Relaxed structures: amorphous Fe45Co34P21

A learned potential made each cell by melting and quenching, and DFT then relaxed it at 0 K.

A cell of the glass, with its volume free (Co33Fe44P21), relaxed in r2SCAN:
98
Lattice="10.4115 0 0 0 10.4115 0 0 0 10.4115" pbc="T T T"
Fe 0.294 3.777 0.078
Co 9.73 9.448 0.232
Fe 7.266 9.499 0.282
P 6.031 1.163 0.649
P 3.248 9.154 0.951
Co 8.354 1.227 1.061
P 5.958 6.883 1.068
Fe 2.222 2.169 1.258
Co 4.76 3.192 1.382
Fe 8.773 3.571 1.489
Fe 8.117 7.566 1.491
Fe 1.403 5.744 1.583
Fe 4.136 0.734 1.815
P 0.019 1.713 1.776
Fe 6.737 4.893 1.765
Co 4.218 5.843 1.832
Co 0.125 7.757 1.838
Fe 1.276 10.062 1.804
Co 4.902 8.437 1.997
P 2.91 4.126 2.086
Co 6.561 10.313 2.448
Co 9.245 5.671 2.499
Fe 6.684 2.453 2.609
Fe 2.459 7.638 2.626
Fe 9.216 9.992 2.595
Fe 0.827 3.657 2.798
Co 9.099 2.182 3.444
Fe 6.786 6.793 3.433
Co 3.24 2.518 3.584
Fe 5.183 4.394 3.601
P 9.066 7.8 3.665
Fe 3.046 9.83 3.696
Fe 1.154 1.227 3.808
P 5.513 9.09 3.946
Fe 7.591 4.331 3.992
Co 2.81 5.273 3.951
Co 0.627 8.97 3.955
P 7.546 0.83 4.144
Fe 0.623 6.21 4.066
Co 4.521 6.99 4.067
Fe 5.031 1.123 4.254
P 9.758 4.132 4.349
Fe 9.626 0.27 5.028
Co 8.517 6.243 5.135
Co 2.339 7.718 5.055
Fe 6.51 2.753 5.316
Fe 1.55 3.475 5.33
Co 3.032 1.186 5.601
Fe 4.167 3.584 5.61
Fe 5.989 5.517 5.705
Fe 6.851 8.258 5.723
Fe 4.125 9.242 5.806
Co 9.223 2.566 5.985
Co 9.256 8.615 6.026
P 0.889 1.438 6.185
P 4.046 6.823 6.173
Fe 7.501 0.372 6.336
Co 2.236 5.528 6.251
P 0.602 7.181 6.312
Co 1.396 9.671 6.319
Fe 10.216 4.976 6.363
Fe 4.968 1.511 6.859
Fe 7.897 4.533 7.021
P 7.408 2.381 7.328
P 5.754 9.862 7.448
Fe 8.069 6.907 7.474
Fe 9.822 0.407 7.579
Co 3.072 3.204 7.58
Co 5.233 7.79 7.723
Co 0.451 2.837 7.838
Fe 2.499 7.771 7.782
Co 5.61 3.594 7.884
Fe 3.453 10.259 7.868
Co 3.966 5.579 8.105
P 6.242 5.707 8.19
Fe 10.315 8.25 8.161
Fe 7.875 9.207 8.193
Fe 1.51 4.888 8.341
P 9.662 4.755 8.526
P 1.267 9.893 8.682
Co 6.577 1.078 8.848
Fe 8.711 2.798 9.146
P 8.623 0.55 9.43
P 2.042 2.498 9.371
Fe 4.372 2.175 9.52
Fe 6.677 7.4 9.576
P 8.842 7.644 9.741
Fe 5.019 9.666 9.743
P 2.287 6.329 9.81
Fe 0.266 1.273 9.986
Co 2.647 0.389 10.083
Co 5.37 5.053 10.113
Co 0.004 6.211 10.084
Co 4.155 7.419 10.108
Fe 8.103 5.268 10.178
Co 3.028 4.314 10.261
Co 1.571 8.326 10.28
Co 6.767 3.159 10.385

A cell of the glass, with its volume free (Co35Fe46P21), relaxed in r2SCAN:
102
Lattice="10.5205 0 0 0 10.5205 0 0 0 10.5205" pbc="T T T"
P 2.894 2.126 0.126
Co 2.059 0.008 0.319
Fe 1.386 4.22 0.288
Fe 1.037 8.21 0.259
Co 3.608 8.298 0.445
Fe 9 8.303 0.447
Co 6.297 8.911 0.421
Fe 5.379 2.17 0.458
Fe 6.567 4.653 0.561
Fe 7.901 0.253 0.672
Fe 4.385 10.499 0.772
Fe 9.36 3.901 0.92
Co 0.777 2.103 0.956
P 6.393 6.897 1.24
Fe 10.493 10.316 1.389
Co 8.5 6.191 1.555
Co 0.379 6.015 1.681
Co 4.377 5.85 1.841
Fe 7.27 2.279 2.027
Co 3.097 3.346 1.972
P 2.479 7.051 1.987
P 5.317 3.773 2.161
Co 2.063 9.167 2.367
Co 10.153 8.223 2.463
Fe 4.84 8.263 2.521
Fe 6.168 10.379 2.462
Fe 2.106 1.223 2.741
Co 7.524 8.207 2.728
Fe 0.563 3.602 2.8
Fe 8.636 10.485 2.942
P 10.329 1.446 2.958
P 8.735 4.56 3.063
P 3.865 10.284 3.091
Co 4.7 1.829 3.191
Co 2.225 5.232 3.198
Fe 6.599 5.88 3.394
Co 9.18 6.528 3.908
Co 4.393 4.416 4.039
Fe 1.275 7.272 4.019
P 6.915 1.243 4.122
Fe 8.798 2.621 4.073
Fe 6.531 3.538 4.202
Fe 0.613 10.03 4.172
Fe 3.934 6.652 4.384
P 9.169 8.671 4.411
Co 2.536 3.112 4.545
P 5.996 7.815 4.48
Co 3.105 8.839 4.648
Co 10.481 4.579 4.877
Co 7.238 9.629 4.884
Co 2.792 0.747 4.957
Co 0.579 1.933 5.015
Fe 5.045 10.451 5.086
Fe 9.089 0.643 5.427
P 1.968 5.22 5.418
Fe 8.113 4.968 5.515
Fe 4.696 2.33 5.599
Co 5.789 5.907 5.823
Co 7.846 7.41 5.907
Fe 10.377 6.827 6.027
P 1.301 8.743 6.012
P 9.471 2.973 6.317
Fe 6.951 1.531 6.404
Co 2.637 7.033 6.411
P 6.194 3.874 6.492
Fe 5.127 8.399 6.464
Co 9.663 9.21 6.528
Fe 3.775 4.4 6.587
Fe 0.82 0.399 6.883
Co 1.053 3.431 6.883
Co 2.812 1.927 6.968
Fe 3.097 9.712 6.986
Fe 7.116 9.728 7.21
P 4.981 0.477 7.29
Fe 9.446 5.409 7.597
P 6.473 7.09 7.733
Co 7.88 3.364 7.751
Fe 8.862 1.02 8.037
Fe 1.323 5.451 8.08
Fe 8.74 7.794 8.134
Fe 5.094 2.73 8.327
Co 5.86 5.032 8.375
P 3.66 5.665 8.394
Fe 0.571 7.722 8.358
Co 2.978 7.805 8.64
Co 2.68 3.525 8.814
Fe 1.147 1.564 8.941
Fe 4.939 9.111 8.938
P 1.878 9.783 8.877
Fe 10.196 3.419 9.037
Co 3.691 0.843 9.053
Fe 6.373 0.75 9.185
Co 10.158 9.871 9.279
P 7.772 9.409 9.351
P 8.162 4.649 9.471
Co 7.463 6.691 9.74
Fe 5.007 6.752 9.877
Fe 10.109 6.021 9.976
Co 7.71 2.516 10.142
P 9.658 1.435 10.264
Fe 2.409 6.188 10.325
Fe 4.212 4.309 10.404

A cell of the glass, with its volume free (Co33Fe44P21), relaxed in r2SCAN:
98
Lattice="10.394 0 0 0 10.394 0 0 0 10.394" pbc="T T T"
Fe 3.461 5.229 0.002
Co 5.579 9.686 0.109
P 9.328 3.658 0.196
Fe 5.643 4.024 0.205
Co 1.933 7.231 0.247
Co 4.627 7.498 0.155
Co 0.734 4.893 0.302
P 7.204 0.897 0.358
Co 9.403 0.519 0.561
Fe 5.19 1.826 0.9
P 2.122 3.511 1.12
Fe 7.719 8.972 1.21
Co 6.916 6.694 1.319
Co 2.42 1.367 1.386
Co 10.39 8.65 1.383
Fe 7.762 2.661 1.496
P 4.165 10.388 1.665
P 0.263 6.495 1.755
Fe 8.881 5.123 1.851
Co 4.103 3.51 2.034
Co 4.724 5.987 2.047
P 3.17 7.576 2.015
P 0.543 0.36 2.068
Fe 10.36 2.707 2.135
Fe 2.318 5.534 2.338
Co 6.387 0.359 2.372
Fe 6.503 4.556 2.491
Co 5.118 8.536 2.453
Co 2.367 9.495 2.587
Fe 8.761 7.517 2.909
Fe 8.724 1.096 3.384
Co 1.969 3.396 3.375
Fe 6.047 2.435 3.525
P 7.047 9.016 3.491
Fe 0.061 5.061 3.749
Fe 1.284 7.42 3.73
Co 8.397 3.462 3.76
Co 6.183 6.681 3.815
Co 0.031 9.406 3.821
Fe 1.601 1.091 3.995
P 3.761 2.301 3.953
P 8.127 5.621 4.017
Fe 4.433 0.153 4.055
Fe 4.34 4.62 4.122
Fe 3.785 7.015 4.304
P 2.149 5.268 4.668
Co 6.666 0.484 4.942
Fe 0.015 2.783 4.868
Fe 2.678 9.157 5.006
Co 9.779 7.055 5.085
Fe 8.438 9.213 5.223
Fe 5.562 8.611 5.287
P 9.869 0.591 5.484
P 7.432 2.496 5.452
Fe 6.37 4.751 5.578
Fe 7.523 7.035 5.839
Fe 5.118 2.623 5.871
Fe 2.483 2.779 5.906
Fe 8.903 4.609 6.006
P 1.742 0.465 6.163
Fe 0.406 8.882 6.204
Co 0.866 4.653 6.389
Co 3.633 5.077 6.396
Fe 1.806 6.934 6.371
P 3.873 7.867 6.517
Fe 4.39 0.301 6.569
P 6.809 9.729 6.881
Co 8.245 1.026 6.977
Co 5.585 6.599 7.185
Co 10.305 2.536 7.333
Co 9.919 6.52 7.306
Fe 7.457 3.341 7.606
Co 8.684 8.458 7.61
Co 2.549 9.342 7.61
P 3.959 2.355 7.771
Fe 7.738 5.827 7.934
Fe 1.958 1.429 8.133
Fe 5.144 4.274 8.096
Co 5.165 8.931 8.168
Fe 10.213 0.209 8.28
Fe 2.179 3.992 8.251
Fe 3.352 6.676 8.411
Co 9.764 4.408 8.544
Fe 0.732 8.161 8.616
Fe 5.933 1.571 8.732
P 1.173 5.912 8.782
Fe 7.592 10.119 8.995
Co 8.567 2.11 9.247
Fe 3.734 0.478 9.439
P 5.693 6.053 9.398
Co 7.162 7.708 9.49
P 3.163 8.7 9.567
P 9.336 8.984 9.827
Fe 0.689 2.276 9.928
Co 3.523 2.824 9.901
Fe 9.462 6.712 9.979
Co 7.651 4.973 10.069
Fe 1.392 10.06 10.182

A cell of the glass, with its volume free (Co35Fe46P21), relaxed in r2SCAN:
102
Lattice="10.56 0 0 0 10.56 0 0 0 10.56" pbc="T T T"
Co 3.651 4.571 0.234
Co 3.56 7.059 0.246
Fe 1.35 5.592 0.395
Fe 5.869 6.213 0.382
Fe 5.883 8.661 0.49
Co 3.68 9.793 0.638
Fe 1.453 0.476 0.692
Co 1.693 3.166 0.797
Fe 7.823 5.161 1.021
Co 9.792 6.983 1.064
Co 5.607 0.994 1.168
Fe 8.114 9.687 1.177
Fe 8.082 2.213 1.293
Co 9.962 4.166 1.286
P 10.511 9.168 1.472
P 10.536 2.064 1.88
Fe 3.729 2.991 2.044
P 5.165 4.832 2.021
P 3.299 8.151 2.026
P 3.63 0.673 2.292
Fe 7.557 7.536 2.294
Co 5.117 7.029 2.404
Co 1.31 7.197 2.352
Co 3.124 5.585 2.503
P 1.129 4.764 2.61
P 7.117 0.726 2.679
Co 6.167 3.055 2.707
Fe 5.373 9.5 2.74
P 8.321 3.893 2.907
Fe 1.767 9.661 2.853
Fe 1.71 1.499 3.148
Fe 9.707 0.355 3.172
Fe 9.632 5.905 3.181
Co 9.881 8.361 3.365
Co 6.823 5.5 3.48
Co 10.394 3.266 3.713
Fe 7.475 9.539 3.934
Co 8.01 2.081 4.078
P 4.484 2.603 4.155
Co 2.462 3.771 4.221
Fe 3.546 7.778 4.213
Co 6.051 7.583 4.41
Co 3.715 0.517 4.544
Fe 1.454 6.059 4.627
Fe 4.299 5.454 4.749
Co 8.318 7.181 4.8
P 1.651 8.652 4.884
Co 8.46 4.453 4.983
P 5.263 9.591 5.137
P 1.219 2.196 5.181
P 9.291 9.571 5.163
Co 6.152 3.756 5.255
Fe 9.757 1.224 5.629
P 9.887 5.867 5.597
Fe 6.022 1.251 5.673
Co 10.515 7.93 5.891
P 8.033 2.643 6.176
Co 0.066 3.772 6.226
Fe 6.8 5.945 6.21
Fe 1.163 10.533 6.2
Fe 4.086 2.985 6.313
Fe 4.875 7.581 6.404
Fe 7.282 8.802 6.361
Co 3.205 9.282 6.406
Co 2.54 6.924 6.519
Fe 2.278 4.542 6.644
P 3.452 0.88 6.814
Co 4.675 5.262 7.102
Co 1.675 2.139 7.319
Co 7.537 0.765 7.436
Fe 9.451 9.759 7.418
Fe 8.768 4.575 7.467
Fe 0.4 5.991 7.472
Fe 5.371 9.905 7.498
Fe 6.536 3.273 7.782
Fe 8.699 7.241 7.783
Fe 9.543 2.111 7.908
Fe 1.206 8.547 7.93
Co 4.998 1.599 8.283
Co 6.11 7.463 8.382
Fe 3.533 3.565 8.682
Fe 3.672 8.17 8.652
Co 0.626 0.204 8.822
Co 2.386 6.011 8.835
Co 2.955 10.483 8.785
Fe 0.537 3.993 8.918
Fe 6.989 5.369 8.94
Fe 7.275 9.369 9.007
P 4.581 5.781 9.189
P 8.978 0.315 9.374
P 0.292 7.07 9.424
P 1.726 2.022 9.473
Fe 7.049 1.443 9.746
Fe 8.365 3.483 9.726
Co 9.411 5.514 9.65
P 5.188 10.46 9.723
Co 9.782 8.947 9.919
Fe 10.1 1.981 10.326
Fe 7.889 7.363 10.253
Fe 3.742 1.753 10.478
Fe 5.82 3.416 10.541
Fe 1.688 8.56 10.48
